Relaxed structures from a DFT study of these cases:
- an O vacancy with added H near the interface of amorphous SiO2 on amorphous InGaZnO4 (model 2)
- an O vacancy near the interface of amorphous SiO2 on amorphous InGaZnO4 (model 2)

They can include metastable forms and reference structures, such as a clean host or a free molecule. Learned potentials proposed many of the starting structures, and made any amorphous part.

A periodic cell (Ga20HIn20O149Si35Zn20, charge +3), relaxed in r2SCAN:
245
Lattice="11 0 0 0 11 0 0 0 26.7144" pbc="T T T"
In 8.236 5.854 0.097
O 3.338 9.096 0.083
O 7.006 1.438 0.227
In 0.038 9.025 0.17
Zn 9.002 1.201 0.273
O 7.221 3.982 0.46
Zn 10.547 3.681 0.672
O 6.559 6.984 0.747
O 6.723 9.589 1.03
O 9.728 10.552 0.95
Ga 2.508 10.616 1.089
Zn 2.605 7.572 1.234
O 9.703 7.807 1.296
Zn 6.041 0.412 1.534
O 3.9 6.277 1.717
O 4.19 0.02 1.817
O 9.469 2.442 1.823
Zn 2.219 2.636 1.753
O 1.427 9.226 1.807
O 0.892 4.159 2.032
O 1.553 0.906 2.139
O 8.973 5.344 2.062
In 8.469 9.223 2.29
Zn 10.636 6.521 2.384
Zn 10.502 0.757 2.47
In 7.81 3.447 2.592
In 5.644 6.687 2.654
O 3.472 3.379 2.925
O 1.426 6.872 2.91
O 6.489 1.892 3.201
In 2.781 5.29 3.233
O 7.421 7.639 3.471
Ga 4.461 10.236 3.49
O 8.875 10.836 3.523
O 6.677 5.051 3.646
Ga 1.568 8.595 3.657
O 3.466 8.726 3.731
O 6.283 10.21 3.749
In 10.998 3.63 3.843
Ga 8.421 5.972 3.86
Zn 4.713 2.396 3.989
Zn 1.853 0.846 4.29
O 0.102 1.651 4.254
O 9.056 4.073 4.393
O 4.388 6.265 4.448
O 10.024 6.701 4.412
O 3.791 0.633 4.495
Ga 7.272 0.671 4.464
O 0.852 10.023 4.617
O 1.5 4.651 5.085
Zn 6.834 8.686 5.132
Zn 10.022 0.101 5.157
Ga 5.669 5.138 5.363
Ga 3.66 7.726 5.491
O 1.732 7.78 5.548
O 8.572 1.371 5.618
O 4.51 3.631 5.566
O 4.989 9.022 5.969
Ga 2.719 3.613 6.146
In 0.197 6.349 6.137
O 6.617 6.731 6.135
O 8.269 9.582 6.101
O 6.134 0.973 6.204
O 2.308 1.797 6.282
In 8.982 3.258 6.421
O 6.98 4.223 6.435
In 4.249 0.09 6.512
Ga 1.033 9.49 6.472
O 10.927 10.978 6.938
O 3.947 6.67 7.042
O 9.504 5.316 7.121
Zn 7.84 0.388 7.287
Zn 6.121 2.671 7.29
O 2.648 9.874 7.253
Ga 0.846 1.485 7.428
O 10.847 3.023 7.4
Ga 7.685 5.794 7.352
O 10.825 8.314 7.447
Zn 5.533 7.753 7.502
Ga 9.007 8.831 7.58
O 2.784 4.102 7.907
O 8.028 2.253 8.13
O 1.042 6.091 8.182
Ga 2.95 5.938 8.376
O 8.165 7.403 8.389
O 4.394 0.607 8.577
Zn 10.968 4.506 8.644
O 8.356 10.126 8.79
Zn 3.316 2.496 8.888
O 5.388 3.041 9.027
O 1.632 1.437 9.097
O 7.185 5.221 9.106
O 5.394 8.723 9.079
Ga 0.651 7.801 9.226
In 3.509 9.698 9.159
O 2.567 7.722 9.549
Ga 8.604 2.689 9.803
O 4.16 5.73 9.817
Ga 8.711 6.161 9.831
Ga 5.64 4.621 9.945
O 0.531 9.563 10.032
Zn 9.862 10.55 9.979
O 9.506 4.369 10.143
O 9.942 1.484 10.218
O 10.327 7.057 10.253
In 7.045 8.931 10.288
In 5.264 1.292 10.421
Ga 0.681 1.973 10.552
O 3.688 2.6 10.871
O 1.055 3.779 10.891
O 7.354 2.15 11.091
Ga 3.713 7.078 11.111
O 3.514 10.586 11.053
O 7.897 7.109 11.211
O 6.134 10.607 11.338
O 8.776 9.723 11.514
Ga 2.756 3.886 11.678
O 5.872 4.731 11.799
In 1.593 10.098 11.751
Zn 10.595 4.663 11.901
O 5.317 7.831 11.877
O 0.927 1.073 12.13
O 2.982 5.677 12.229
In 9.677 7.932 12.254
O 2.73 8.262 12.279
In 7.749 0.412 12.377
Zn 6.892 3.352 12.658
In 4.462 9.646 12.718
In 6.708 6.403 12.786
O 10.776 6.271 12.877
Zn 1.475 7.019 13.102
O 0.325 9.042 13.334
O 6.312 1.751 13.509
O 2.676 3.409 13.476
O 10.36 3.356 13.586
O 8.077 4.654 13.567
O 2.468 10.484 13.829
In 1.04 2.077 13.914
O 8.186 7.56 13.882
O 8.935 0.624 13.976
In 3.555 5.112 14.207
O 5.607 10.392 14.248
Si 9.201 3.99 14.543
O 5.33 6.268 14.48
Si 1.168 9.839 14.502
Si 5.711 0.913 14.761
O 0.208 0.051 15.058
O 2.22 6.487 15.058
O 4.273 1.546 15.199
Si 9.573 10.912 15.227
Si 8.215 8.066 15.409
O 8.388 2.971 15.526
O 9.095 9.403 15.485
O 9.942 4.936 15.676
O 1.754 2.444 15.783
Si 5.35 7.274 15.778
O 4.052 8.246 15.764
O 1.463 8.904 15.803
O 6.665 8.162 15.906
Si 2.533 7.734 16.027
O 6.663 1.07 16.096
Si 3.307 2.443 16.079
O 4.004 4.017 16.139
Si 8.038 1.783 16.55
O 9.258 0.709 16.62
O 8.883 7.123 16.551
Si 9.501 5.727 16.985
O 5.138 6.271 17.051
Si 4.758 4.754 17.42
O 2.455 7.37 17.639
O 3.39 2.008 17.651
O 6.069 3.968 17.856
O 8.517 4.965 18.027
O 10.798 6.062 17.987
O 8.005 2.352 18.083
O 0.891 0.879 18.151
Si 2.163 1.82 18.642
Si 7.516 3.805 18.551
O 3.744 4.757 18.674
O 10.319 9.579 18.808
Si 10.903 0.077 19.085
Si 2.653 7.857 19.125
O 1.47 3.158 19.211
O 3.172 9.35 19.357
Si 10.989 6.319 19.522
O 1.005 7.718 19.776
O 2.864 1.024 19.883
O 9.876 0.782 20.101
O 3.364 6.865 20.129
O 7.438 3.937 20.17
Si 3.837 5.314 20.184
O 9.836 7.356 20.215
Si 10.824 8.918 20.228
O 1.044 10.276 20.269
Si 2.711 10.527 20.384
O 0.357 5.13 20.485
Si 1.377 3.835 20.671
O 5.316 5.353 20.753
H 9.069 7.119 20.761
O 2.81 4.454 21.089
Si 6.573 4.571 21.387
Si 9.499 0.09 21.549
O 10.152 9.538 21.561
O 0.837 2.768 21.718
O 7.94 10.635 21.679
O 3.378 10.376 21.809
O 7.461 5.749 22.103
O 5.996 3.414 22.339
O 9.987 1.136 22.659
O 5.747 9.615 22.656
Si 7.312 9.742 22.877
Si 4.457 10.575 23.016
O 5.028 1.082 23.136
Si 0.08 2.294 23.082
O 8.056 8.174 23.263
O 9.642 6.124 23.518
Si 8.04 6.366 23.494
Si 5.373 2.614 23.603
O 10.406 3.621 23.696
O 1.143 1.589 24.066
O 3.982 3.239 24.181
O 7.956 10.339 24.247
O 1.067 5.647 24.295
O 3.748 10.006 24.325
Si 10.547 5.086 24.415
O 3.162 7.404 24.726
Si 8.799 9.014 24.728
O 6.506 2.725 24.754
O 7.358 5.935 24.83
O 10.347 9.045 24.879
Si 3.889 8.737 25.348
Si 2.11 6.314 25.373
O 5.504 8.519 25.484
Si 1.101 1.453 25.703
Si 3.522 3.517 25.724
O 2.995 5.025 25.891
O 8.053 8.293 25.93
O 10.021 4.995 25.953
O 10.684 2.042 26.197
O 2.303 2.515 26.249
O 1.469 10.977 26.229
Si 6.389 2.845 26.383
O 1.285 7.078 26.532
O 4.784 3.084 26.662
Si 6.58 8.398 26.673

A periodic cell (Ga20HIn20O149Si35Zn20, charge +1), relaxed in r2SCAN:
245
Lattice="11 0 0 0 11 0 0 0 26.7144" pbc="T T T"
In 8.396 5.768 0.116
In 0.029 9.009 0.089
O 3.532 9.075 0.098
O 7.01 1.412 0.153
Zn 9.04 1.126 0.251
O 7.265 3.924 0.517
Zn 10.713 3.507 0.63
O 6.716 6.907 0.758
O 6.822 9.492 0.943
O 9.776 10.517 1.003
Ga 2.563 10.53 1.106
Zn 5.977 0.218 1.18
Zn 2.694 7.57 1.247
O 9.756 7.776 1.292
O 3.973 6.241 1.685
O 4.238 0.016 1.821
O 9.531 2.387 1.784
Zn 2.341 2.548 1.752
O 1.478 9.162 1.8
O 1.006 4.065 2.026
O 1.625 0.841 2.15
O 9.069 5.302 2.104
In 8.522 9.197 2.289
Zn 10.708 6.516 2.373
Zn 10.565 0.717 2.463
In 7.889 3.411 2.594
In 5.725 6.649 2.614
O 3.568 3.339 2.924
O 1.491 6.824 2.932
In 2.845 5.241 3.193
O 6.579 1.939 3.298
O 7.479 7.62 3.468
Ga 4.543 10.236 3.499
O 8.928 10.807 3.54
O 6.744 5.042 3.647
Ga 1.621 8.57 3.645
O 3.522 8.727 3.714
In 0.06 3.606 3.823
O 6.352 10.174 3.754
Ga 8.486 5.954 3.854
Zn 4.806 2.38 4.012
O 0.153 1.626 4.243
Zn 1.905 0.815 4.285
Ga 7.342 0.65 4.439
O 9.13 4.046 4.405
O 4.433 6.247 4.421
O 10.072 6.704 4.421
O 3.845 0.619 4.5
O 0.902 9.999 4.609
O 1.545 4.633 5.073
Zn 6.877 8.666 5.125
Zn 10.065 0.086 5.159
Ga 5.717 5.128 5.339
Ga 3.707 7.705 5.466
O 1.779 7.767 5.547
O 8.613 1.345 5.642
O 4.553 3.627 5.582
O 5.019 9.01 5.961
Ga 2.758 3.607 6.137
In 0.234 6.33 6.136
O 6.636 6.724 6.124
O 8.301 9.569 6.096
O 6.162 0.962 6.223
O 2.343 1.792 6.281
In 9.017 3.241 6.424
O 7.023 4.215 6.416
In 4.289 0.074 6.522
Ga 1.074 9.473 6.463
O 10.972 10.966 6.926
O 3.969 6.665 7.035
O 9.534 5.304 7.119
Zn 7.845 0.385 7.29
Zn 6.135 2.679 7.278
Ga 7.717 5.789 7.329
O 2.676 9.878 7.258
Ga 0.873 1.48 7.419
O 10.876 3.019 7.414
O 10.852 8.313 7.441
Zn 5.557 7.745 7.497
Ga 9.032 8.834 7.58
O 2.797 4.109 7.894
O 8.027 2.264 8.134
O 1.051 6.089 8.187
Ga 2.955 5.947 8.364
O 8.183 7.398 8.354
O 4.402 0.621 8.588
Zn 10.98 4.501 8.675
O 8.354 10.123 8.784
Zn 3.319 2.501 8.869
O 5.386 3.061 9.01
O 1.644 1.431 9.094
O 7.169 5.242 9.075
O 5.399 8.744 9.055
Ga 0.643 7.816 9.228
In 3.516 9.715 9.174
O 2.554 7.748 9.544
Ga 8.578 2.704 9.814
O 4.144 5.753 9.815
Ga 8.69 6.179 9.82
Ga 5.63 4.645 9.925
O 0.485 9.577 10.03
Zn 9.818 10.576 10.011
O 9.473 4.388 10.149
O 9.935 1.509 10.178
O 10.307 7.071 10.239
In 7.014 8.961 10.301
In 5.25 1.341 10.433
Ga 0.669 1.995 10.523
O 3.664 2.639 10.848
O 1.019 3.814 10.839
O 7.332 2.17 11.105
Ga 3.676 7.09 11.124
O 3.476 10.602 11.058
O 7.858 7.134 11.181
O 6.082 10.633 11.328
O 8.717 9.753 11.523
Ga 2.718 3.916 11.659
In 1.549 10.124 11.738
O 5.878 4.749 11.761
Zn 10.559 4.687 11.909
O 5.277 7.872 11.869
O 0.892 1.109 12.107
O 2.953 5.692 12.229
In 9.636 7.959 12.245
O 2.684 8.276 12.273
In 7.64 0.423 12.427
Zn 6.901 3.401 12.68
In 6.664 6.427 12.771
In 4.384 9.659 12.754
O 10.744 6.309 12.858
Zn 1.437 7.052 13.143
O 0.279 9.075 13.3
O 2.588 3.419 13.437
O 6.179 1.837 13.493
O 8.057 4.756 13.539
O 10.329 3.492 13.625
O 8.132 7.607 13.834
O 2.425 10.494 13.805
O 8.977 0.767 13.858
In 0.933 2.117 13.892
In 3.452 5.096 14.244
O 5.565 10.479 14.217
O 5.258 6.237 14.425
Si 1.116 9.863 14.482
Si 9.159 4.128 14.581
Si 5.604 0.999 14.765
O 0.154 0.081 15.007
Si 9.513 0.015 15.149
O 2.139 6.507 15.058
O 4.159 1.569 15.255
O 8.928 9.536 15.341
Si 8.132 8.145 15.355
O 8.286 3.064 15.45
O 3.991 8.241 15.649
O 1.62 2.47 15.748
Si 5.274 7.254 15.719
O 9.829 5.057 15.763
O 6.569 8.177 15.815
O 1.402 8.921 15.762
Si 2.478 7.76 16.037
O 6.597 1.159 16.058
Si 3.149 2.441 16.138
O 3.838 4.024 16.167
O 9.191 0.821 16.508
Si 7.977 1.882 16.497
O 8.835 7.284 16.515
O 5.087 6.246 16.982
Si 9.35 5.876 17.077
Si 4.626 4.768 17.431
O 2.475 7.461 17.62
O 3.161 2.002 17.689
O 5.878 3.887 17.859
O 8.177 5.108 17.89
O 7.959 2.448 18.017
O 10.477 6.214 18.199
O 0.752 0.807 18.436
Si 7.365 3.859 18.501
O 3.635 4.867 18.684
Si 2.012 1.825 18.794
Si 2.51 7.921 19.161
O 1.38 3.226 19.289
O 9.818 9.847 19.344
O 2.939 9.473 19.36
Si 10.864 0.096 19.597
Si 10.792 6.591 19.742
O 1.069 7.58 19.793
O 2.881 1.109 19.98
O 3.607 7.101 20.02
O 7.328 3.925 20.115
Si 3.777 5.5 20.17
O 9.98 1.216 20.39
O 0.087 5.195 20.534
O 9.622 7.488 20.492
Si 2.559 10.61 20.457
Si 1.231 4.044 20.681
Si 9.248 9.055 20.689
O 0.969 10.517 20.663
O 5.231 5.322 20.794
O 2.623 4.802 21.05
Si 6.482 4.492 21.373
H 5.463 9.065 21.512
O 7.791 0.535 21.844
Si 9.42 0.711 21.82
O 0.975 2.916 21.812
O 3.369 10.375 21.826
O 9.824 10.071 21.924
O 5.794 9.729 22.138
Si 7.571 9.928 22.143
O 5.886 3.266 22.238
O 7.358 5.5 22.254
O 10.002 1.635 22.986
Si 4.467 10.583 22.954
O 5.101 1.006 23.229
Si 0.467 2.328 23.221
O 9.646 5.023 23.419
O 8.785 7.434 23.369
Si 8.271 5.887 23.536
Si 5.383 2.578 23.588
O 7.848 9.741 23.727
O 1.367 1.228 24.02
O 3.971 3.174 24.157
O 0.512 3.526 24.275
O 0.963 6.039 24.279
O 3.997 9.852 24.269
Si 8.884 8.662 24.433
Si 10.799 4.937 24.53
O 6.513 2.768 24.733
O 3.268 7.346 24.766
O 7.563 5.641 24.932
O 10.331 9.155 24.851
Si 2.113 6.366 25.374
Si 4.045 8.641 25.365
O 5.626 8.327 25.46
Si 1.208 1.264 25.663
Si 3.494 3.467 25.687
O 2.835 4.935 25.815
O 8.172 8.196 25.823
O 10.246 4.938 26.071
O 10.787 1.83 26.189
O 2.387 2.354 26.247
O 1.558 10.804 26.246
Si 6.406 2.868 26.366
O 4.797 3.143 26.631
O 1.371 7.129 26.586
Si 6.753 8.267 26.593

A periodic cell (Ga20HIn20O149Si35Zn20, charge +1), relaxed in r2SCAN:
245
Lattice="11 0 0 0 11 0 0 0 26.7144" pbc="T T T"
O 7.004 1.4 0.136
In 8.386 5.741 0.111
In 0.048 8.999 0.102
O 3.556 9.091 0.086
Zn 9.033 1.125 0.251
O 7.264 3.905 0.506
Zn 10.714 3.51 0.635
O 6.728 6.897 0.754
O 6.837 9.478 0.94
O 9.783 10.517 0.99
Zn 5.954 0.183 1.105
Ga 2.575 10.534 1.095
Zn 2.729 7.588 1.244
O 9.775 7.787 1.316
O 3.989 6.246 1.687
O 4.245 0.025 1.818
O 9.529 2.384 1.778
Zn 2.344 2.555 1.753
O 1.501 9.167 1.801
O 1.004 4.071 2.029
O 1.631 0.845 2.141
O 9.07 5.299 2.098
In 8.533 9.201 2.293
Zn 10.722 6.508 2.371
Zn 10.571 0.72 2.455
In 7.891 3.41 2.593
In 5.738 6.656 2.616
O 3.565 3.343 2.931
O 1.503 6.828 2.934
In 2.855 5.25 3.192
O 6.587 1.956 3.322
O 7.488 7.622 3.47
Ga 4.556 10.243 3.495
O 8.938 10.815 3.535
O 6.751 5.045 3.648
Ga 1.634 8.573 3.643
O 3.536 8.733 3.716
In 0.069 3.61 3.832
O 6.362 10.173 3.763
Ga 8.493 5.954 3.85
Zn 4.81 2.385 4.014
O 0.162 1.627 4.239
Zn 1.912 0.813 4.277
Ga 7.349 0.653 4.437
O 9.136 4.044 4.404
O 4.439 6.251 4.423
O 10.082 6.695 4.419
O 3.85 0.622 4.497
O 0.91 10 4.606
O 1.55 4.636 5.079
Zn 6.88 8.666 5.129
Zn 10.073 0.088 5.155
Ga 5.722 5.13 5.339
Ga 3.714 7.707 5.468
O 1.786 7.77 5.548
O 8.618 1.34 5.646
O 4.559 3.63 5.587
O 5.024 9.01 5.97
Ga 2.763 3.608 6.139
In 0.242 6.33 6.135
O 6.639 6.725 6.127
O 8.309 9.566 6.094
O 6.164 0.962 6.23
O 2.349 1.792 6.283
In 9.016 3.24 6.422
O 7.028 4.216 6.417
In 4.291 0.074 6.522
Ga 1.079 9.472 6.46
O 10.976 10.964 6.924
O 3.97 6.664 7.037
O 9.537 5.303 7.122
Zn 7.846 0.384 7.29
Zn 6.135 2.68 7.278
Ga 7.72 5.788 7.331
O 2.679 9.879 7.259
Ga 0.876 1.478 7.416
O 10.876 3.016 7.41
O 10.856 8.312 7.44
Zn 5.559 7.742 7.501
Ga 9.036 8.833 7.579
O 2.798 4.108 7.897
O 8.026 2.264 8.135
O 1.051 6.088 8.189
Ga 2.955 5.945 8.365
O 8.186 7.398 8.357
O 4.401 0.619 8.591
Zn 10.972 4.502 8.667
O 8.354 10.121 8.783
Zn 3.318 2.498 8.869
O 5.386 3.06 9.011
O 1.642 1.429 9.094
O 7.167 5.244 9.077
O 5.397 8.739 9.06
Ga 0.641 7.813 9.228
In 3.516 9.713 9.174
O 2.553 7.746 9.546
Ga 8.575 2.704 9.815
O 4.141 5.75 9.817
Ga 8.688 6.178 9.822
Ga 5.628 4.644 9.925
O 0.483 9.575 10.027
Zn 9.817 10.574 10.01
O 9.47 4.386 10.149
O 9.931 1.507 10.181
O 10.307 7.07 10.242
In 7.016 8.961 10.298
In 5.25 1.339 10.432
Ga 0.665 1.992 10.521
O 1.015 3.808 10.847
O 3.662 2.634 10.85
O 7.329 2.168 11.108
Ga 3.669 7.085 11.125
O 3.471 10.596 11.06
O 7.853 7.132 11.184
O 6.079 10.629 11.328
O 8.715 9.752 11.523
Ga 2.715 3.908 11.661
In 1.544 10.117 11.737
O 5.873 4.745 11.762
Zn 10.555 4.684 11.907
O 5.269 7.866 11.874
O 0.885 1.102 12.105
O 2.945 5.685 12.23
In 9.629 7.955 12.247
O 2.675 8.269 12.275
In 7.638 0.421 12.424
Zn 6.892 3.396 12.682
In 6.654 6.424 12.773
In 4.379 9.654 12.753
O 10.732 6.303 12.863
Zn 1.428 7.043 13.138
O 0.268 9.073 13.296
O 2.583 3.411 13.44
O 6.172 1.83 13.494
O 8.044 4.75 13.548
O 10.321 3.488 13.626
O 8.119 7.603 13.836
O 2.416 10.488 13.807
O 8.966 0.761 13.866
In 0.923 2.112 13.887
In 3.444 5.09 14.244
O 5.556 10.471 14.22
O 5.245 6.233 14.429
Si 1.106 9.856 14.48
Si 9.15 4.123 14.584
Si 5.597 0.991 14.765
O 0.144 0.071 15.01
O 2.124 6.496 15.053
Si 9.503 0.006 15.152
O 4.151 1.559 15.257
O 8.915 9.528 15.348
Si 8.113 8.14 15.357
O 8.285 3.055 15.456
O 1.605 2.455 15.747
Si 5.258 7.245 15.727
O 3.971 8.229 15.666
O 9.817 5.054 15.767
O 6.551 8.172 15.816
O 1.385 8.91 15.759
Si 2.456 7.746 16.038
O 6.59 1.151 16.058
Si 3.136 2.43 16.134
O 3.821 4.013 16.168
O 9.183 0.808 16.515
Si 7.971 1.872 16.499
O 8.813 7.278 16.519
O 5.074 6.232 16.986
Si 9.329 5.869 17.077
Si 4.615 4.753 17.431
O 2.428 7.437 17.619
O 3.142 1.984 17.685
O 5.87 3.866 17.843
O 8.162 5.096 17.892
O 7.955 2.435 18.021
O 10.45 6.218 18.205
O 0.741 0.773 18.452
Si 7.35 3.845 18.5
O 3.63 4.839 18.688
Si 2.003 1.809 18.797
Si 2.479 7.912 19.156
O 1.354 3.202 19.292
O 2.898 9.469 19.333
O 9.776 9.856 19.445
Si 10.858 0.086 19.614
Si 10.772 6.59 19.743
O 1.024 7.611 19.795
O 2.862 1.095 19.981
O 3.554 7.077 20.01
O 7.31 3.906 20.112
Si 3.769 5.49 20.169
O 10.023 1.219 20.439
O 0.088 5.198 20.529
O 9.587 7.473 20.509
Si 2.605 10.587 20.468
Si 1.226 4.039 20.678
Si 9.145 9.013 20.736
O 0.981 10.495 20.695
O 5.226 5.324 20.787
O 2.622 4.776 21.049
Si 6.467 4.484 21.372
O 7.848 0.487 21.834
O 0.953 2.922 21.818
O 3.361 10.367 21.843
Si 9.422 0.778 21.866
H 0.005 10.062 21.91
O 10.012 10.091 22.021
O 5.867 3.264 22.236
O 7.376 5.474 22.241
O 5.826 9.735 22.196
Si 7.414 9.932 22.224
Si 4.561 10.509 22.904
O 9.987 1.696 23.029
O 5.044 1.011 23.22
Si 0.477 2.368 23.246
O 9.665 5.038 23.425
O 8.767 7.436 23.353
Si 8.271 5.879 23.526
Si 5.347 2.558 23.577
O 7.973 9.79 23.74
O 1.341 1.23 24.02
O 3.953 3.197 24.155
O 0.55 3.563 24.293
O 0.97 6.073 24.292
O 4.008 9.852 24.253
Si 8.92 8.642 24.44
Si 10.813 4.968 24.543
O 6.489 2.757 24.72
O 3.288 7.343 24.782
O 10.39 9.079 24.842
O 7.566 5.633 24.922
Si 4.067 8.658 25.343
Si 2.129 6.378 25.39
O 5.649 8.331 25.455
Si 1.204 1.266 25.669
Si 3.488 3.472 25.686
O 2.826 4.937 25.833
O 8.199 8.187 25.826
O 10.252 4.95 26.078
O 10.78 1.839 26.18
O 2.381 2.354 26.246
O 1.551 10.805 26.245
Si 6.395 2.857 26.35
O 4.79 3.138 26.631
O 1.387 7.134 26.606
Si 6.771 8.256 26.586

A periodic cell (Ga20HIn20O149Si35Zn20, charge +1), relaxed in r2SCAN:
245
Lattice="11 0 0 0 11 0 0 0 26.7144" pbc="T T T"
In 8.412 5.783 0.131
In 0.038 9.004 0.078
O 3.537 9.083 0.086
O 7.02 1.422 0.166
Zn 9.052 1.133 0.26
O 7.274 3.934 0.525
Zn 10.725 3.518 0.631
O 6.734 6.918 0.762
O 6.824 9.497 0.944
O 9.786 10.515 0.993
Ga 2.571 10.528 1.093
Zn 5.974 0.218 1.162
Zn 2.712 7.579 1.236
O 9.755 7.77 1.278
O 3.984 6.246 1.682
O 4.243 0.022 1.819
O 9.545 2.393 1.787
Zn 2.358 2.547 1.754
O 1.484 9.165 1.794
O 1.022 4.065 2.025
O 1.635 0.843 2.139
O 9.085 5.303 2.112
In 8.527 9.199 2.282
Zn 10.716 6.527 2.376
Zn 10.579 0.715 2.459
In 7.899 3.414 2.599
In 5.735 6.654 2.614
O 3.586 3.346 2.917
O 1.5 6.828 2.929
In 2.853 5.245 3.187
O 6.59 1.948 3.306
O 7.489 7.625 3.468
Ga 4.551 10.241 3.495
O 8.938 10.809 3.533
O 6.755 5.047 3.648
Ga 1.632 8.574 3.64
O 3.532 8.731 3.712
In 0.068 3.607 3.819
O 6.359 10.177 3.757
Ga 8.495 5.959 3.859
Zn 4.815 2.384 4.015
O 0.163 1.626 4.239
Zn 1.913 0.815 4.284
Ga 7.351 0.652 4.437
O 9.141 4.049 4.408
O 4.439 6.25 4.419
O 10.08 6.712 4.423
O 3.852 0.623 4.499
O 0.912 10.001 4.606
O 1.552 4.635 5.069
Zn 6.883 8.668 5.125
Zn 10.073 0.086 5.154
Ga 5.723 5.131 5.338
Ga 3.713 7.706 5.466
O 1.786 7.77 5.546
O 8.621 1.344 5.641
O 4.559 3.631 5.582
O 5.025 9.011 5.963
Ga 2.763 3.61 6.136
In 0.241 6.333 6.136
O 6.641 6.727 6.124
O 8.308 9.571 6.096
O 6.168 0.964 6.226
O 2.349 1.794 6.28
In 9.021 3.242 6.424
O 7.029 4.217 6.415
In 4.295 0.074 6.523
Ga 1.081 9.474 6.46
O 10.979 10.967 6.922
O 3.973 6.666 7.035
O 9.539 5.305 7.119
Zn 7.849 0.386 7.29
Zn 6.139 2.682 7.279
Ga 7.722 5.79 7.329
O 2.682 9.88 7.259
Ga 0.878 1.481 7.416
O 10.88 3.02 7.413
O 10.858 8.315 7.441
Zn 5.561 7.746 7.498
Ga 9.038 8.836 7.58
O 2.8 4.111 7.893
O 8.03 2.266 8.134
O 1.054 6.09 8.188
Ga 2.958 5.949 8.364
O 8.187 7.4 8.354
O 4.405 0.622 8.59
Zn 10.979 4.503 8.673
O 8.357 10.124 8.784
Zn 3.322 2.503 8.868
O 5.388 3.063 9.01
O 1.647 1.431 9.092
O 7.169 5.246 9.074
O 5.4 8.745 9.056
Ga 0.643 7.817 9.23
In 3.518 9.717 9.177
O 2.555 7.75 9.546
Ga 8.579 2.705 9.815
O 4.141 5.752 9.818
Ga 8.689 6.181 9.822
Ga 5.63 4.648 9.925
O 0.485 9.577 10.033
Zn 9.819 10.577 10.015
O 9.472 4.389 10.148
O 9.937 1.51 10.177
O 10.307 7.072 10.241
In 7.016 8.964 10.3
In 5.252 1.343 10.434
Ga 0.671 1.994 10.52
O 3.664 2.639 10.849
O 1.019 3.812 10.841
O 7.333 2.171 11.107
Ga 3.669 7.089 11.128
O 3.473 10.6 11.063
O 7.854 7.135 11.182
O 6.081 10.633 11.328
O 8.716 9.755 11.526
Ga 2.718 3.915 11.661
In 1.546 10.119 11.743
O 5.878 4.749 11.76
Zn 10.56 4.689 11.905
O 5.271 7.871 11.873
O 0.889 1.105 12.104
O 2.948 5.691 12.233
In 9.63 7.957 12.248
O 2.678 8.273 12.278
In 7.637 0.424 12.429
Zn 6.901 3.402 12.681
In 6.654 6.428 12.774
In 4.38 9.657 12.758
O 10.738 6.308 12.862
Zn 1.429 7.054 13.154
O 0.275 9.069 13.307
O 2.583 3.417 13.438
O 6.175 1.839 13.493
O 8.049 4.759 13.547
O 10.324 3.497 13.624
O 8.118 7.61 13.833
O 2.42 10.489 13.811
O 8.975 0.776 13.859
In 0.923 2.117 13.885
O 5.566 10.479 14.218
In 3.439 5.095 14.251
O 5.245 6.234 14.432
Si 1.111 9.858 14.49
Si 9.157 4.135 14.583
Si 5.598 1 14.764
O 0.147 0.075 15.009
Si 9.506 0.015 15.147
O 2.127 6.505 15.069
O 4.149 1.562 15.251
O 8.906 9.542 15.333
Si 8.115 8.148 15.353
O 8.29 3.07 15.458
O 1.606 2.468 15.74
Si 5.259 7.247 15.73
O 3.977 8.236 15.666
O 9.829 5.065 15.763
O 6.555 8.168 15.821
O 1.393 8.918 15.773
O 6.59 1.167 16.058
Si 3.135 2.432 16.132
Si 2.465 7.755 16.056
O 3.829 4.013 16.168
O 9.184 0.817 16.509
Si 7.975 1.883 16.496
O 8.828 7.292 16.509
O 5.064 6.235 16.99
Si 9.35 5.889 17.074
Si 4.618 4.752 17.433
O 2.456 7.451 17.638
O 3.137 1.986 17.679
O 5.887 3.883 17.842
O 8.184 5.112 17.891
O 7.963 2.445 18.02
O 10.468 6.244 18.199
O 0.72 0.782 18.409
Si 7.369 3.863 18.488
O 3.64 4.807 18.697
Si 1.982 1.799 18.779
Si 2.518 7.894 19.188
O 1.333 3.197 19.272
O 2.946 9.441 19.393
O 9.756 9.85 19.362
Si 10.854 0.063 19.577
Si 10.777 6.595 19.75
O 1.071 7.557 19.822
O 2.847 1.089 19.961
O 3.607 7.038 20.015
O 7.33 3.92 20.106
Si 3.75 5.445 20.185
O 9.994 1.202 20.398
O 0.035 5.176 20.517
O 9.608 7.496 20.508
Si 2.562 10.589 20.478
O 0.957 10.482 20.633
Si 1.179 4.023 20.658
Si 9.208 9.053 20.719
O 5.167 5.191 20.871
O 2.566 4.772 21.04
Si 6.487 4.446 21.385
O 7.81 0.534 21.817
Si 9.521 0.676 21.838
H 7.173 1.274 21.828
O 0.917 2.902 21.798
O 9.827 10.072 21.928
O 3.321 10.44 21.871
O 5.785 9.747 22.144
O 6.036 3.122 22.229
Si 7.388 9.779 22.163
O 7.334 5.467 22.274
Si 4.538 10.511 22.904
O 9.984 1.634 23.015
O 5.11 0.991 23.239
Si 0.462 2.344 23.231
O 8.713 7.461 23.346
O 9.643 5.067 23.422
Si 8.248 5.899 23.543
Si 5.395 2.541 23.604
O 7.896 9.797 23.707
O 1.355 1.241 24.016
O 4.005 3.211 24.134
O 0.501 3.55 24.267
O 0.965 6.058 24.277
O 4.011 9.858 24.26
Si 8.884 8.679 24.422
Si 10.797 4.966 24.531
O 6.53 2.761 24.743
O 3.274 7.351 24.765
O 10.349 9.124 24.831
O 7.566 5.653 24.949
Si 4.052 8.658 25.344
Si 2.121 6.378 25.369
O 5.63 8.321 25.462
Si 1.217 1.271 25.661
Si 3.508 3.479 25.67
O 2.836 4.939 25.802
O 8.174 8.228 25.815
O 10.251 4.951 26.073
O 10.798 1.844 26.188
O 2.406 2.357 26.222
O 1.556 10.808 26.241
Si 6.417 2.876 26.375
O 4.806 3.155 26.621
O 1.378 7.13 26.588
Si 6.755 8.275 26.59
